Relaxed surfaces of Cd2AgInS4 (Pmn21)

Miller indices refer to the conventional cell with roughly a = 8.2 Å, b = 7.1 Å, c = 6.7 Å. A slab's termination, or an adsorbate's site, needn't be the most stable one. Unless it was free, the lattice is the bulk crystal's, which may come from another functional.

A (110) slab (4 Ag, 8 Cd, 4 In and 16 S atoms), relaxed in r2SCAN+rVV10:
32
Lattice="6.7277 0 0 0 10.8967 0 0 0 24.2239" pbc="T T F"
S 0.802 2.532 7.132
S 4.226 10.659 7.561
Ag 3.09 1.933 7.794
Cd 6.495 0.53 8.068
S 0.825 6.311 8.419
S 4.308 3.905 8.946
In 0.089 4.018 8.921
Cd 3.159 6.087 9.139
S 0.958 10.034 9.79
In 3.427 10.092 9.782
Cd 0.038 7.746 10.339
S 4.239 7.842 10.482
Cd 3.428 3.046 11.186
S 0.88 3.211 11.152
Ag 0.063 0.825 11.458
S 4.245 0.699 11.588
S 0.881 7.054 12.636
Ag 3.427 6.928 12.766
Cd 0.064 4.707 13.038
S 4.244 4.543 13.072
S 0.875 10.808 13.742
Cd 3.402 0.008 13.885
In 0.063 8.558 14.442
S 4.322 8.615 14.434
Cd 6.523 1.667 15.084
In 3.453 3.735 15.303
S 0.944 3.848 15.278
S 4.189 1.442 15.804
Cd 3.131 7.223 16.155
Ag 6.454 5.82 16.43
S 0.862 7.991 16.663
S 4.166 5.221 17.092

A (120) slab (8 Ag, 16 Cd, 8 In and 32 S atoms), relaxed in r2SCAN+rVV10:
64
Lattice="6.7277 0 0 0 18.0074 0 0 0 28.4972" pbc="T T F"
S 4.21 0.723 7.081
S 0.771 3.485 7.454
Cd 6.472 1.291 7.794
Ag 3.037 2.69 7.924
S 4.163 14.983 8.667
In 3.472 17.305 8.916
S 0.978 17.398 8.919
Cd 6.428 15.34 9.434
S 4.291 4.28 9.579
In 0.074 4.364 9.608
S 0.817 6.695 9.88
S 4.147 11.18 10.267
Cd 3.162 6.277 10.49
Ag 3.553 13.611 10.7
Cd 6.397 11.643 11.045
S 0.947 13.778 10.953
S 4.248 0.305 11.102
Ag 0.08 0.413 11.086
Cd 3.422 2.667 11.353
S 0.873 2.835 11.425
Cd 0.012 7.519 12.121
S 4.212 7.651 12.243
In 3.382 10.013 12.247
S 0.915 9.889 12.305
S 4.345 14.646 12.934
In 0.088 14.749 13.09
Cd 3.437 17.001 13.102
S 0.885 17.074 13.16
Cd 0.063 3.717 13.647
S 4.237 3.679 13.574
Ag 3.371 6.028 14.068
S 0.828 6.102 14.067
S 4.191 10.89 14.431
Ag 0.007 10.964 14.429
S 0.873 13.313 14.924
Cd 3.427 13.275 14.85
S 4.249 17.926 15.337
In 3.452 2.243 15.407
Cd 0.073 17.998 15.395
S 0.981 2.346 15.563
In 0.018 6.98 16.25
S 4.279 7.104 16.192
S 0.848 9.341 16.254
Cd 3.376 9.473 16.377
S 4.237 14.157 17.073
Cd 0.058 14.325 17.144
Ag 3.444 16.579 17.411
S 0.884 16.687 17.395
S 4.311 3.214 17.544
Cd 3.033 5.349 17.452
Ag 0.189 3.381 17.797
Cd 6.526 10.715 18.007
S 0.783 5.813 18.23
S 4.181 10.297 18.617
In 3.438 12.628 18.889
S 0.927 12.713 18.918
Cd 3.064 1.652 19.063
S 4.342 17.601 19.578
In 0.108 17.694 19.581
S 0.8 2.009 19.83
Ag 6.401 14.302 20.574
Cd 3.109 15.701 20.703
S 4.135 13.507 21.043
S 0.846 16.269 21.416

A (100) slab (4 Ag, 8 Cd, 4 In and 16 S atoms), relaxed in r2SCAN+rVV10 with the first 16 atoms held:
32
Lattice="6.7277 0 0 0 7.0872 0 0 0 28.9152" pbc="T T F"
S 4.181 4.746 11.339
S 0.817 2.341 11.399
Cd 3.356 2.348 11.359
Cd 6.72 4.74 11.379
In 0.001 1.217 13.438
S 4.259 1.233 13.438
Ag 3.351 5.936 13.438
S 0.809 5.973 13.438
S 0.817 2.341 15.477
Cd 3.356 2.348 15.518
S 4.181 4.746 15.538
Cd 6.72 4.74 15.497
S 4.172 1.114 17.577
Ag 6.715 1.151 17.577
S 0.895 5.854 17.577
In 3.365 5.87 17.577
S 0.744 2.112 6.851
S 4.154 4.726 7.271
Cd 2.974 2.552 7.664
Cd 6.533 4.152 7.766
Ag 0.106 1.312 9.139
S 4.22 1.111 9.31
S 0.859 5.872 9.283
In 3.35 5.876 9.29
S 0.864 2.358 19.648
S 4.193 4.766 19.616
Cd 3.418 2.331 19.702
Cd 0.022 4.743 19.702
In 6.46 0.861 21.208
Ag 3.143 6.467 21.188
S 0.8 5.905 21.795
S 4.265 1.46 21.902
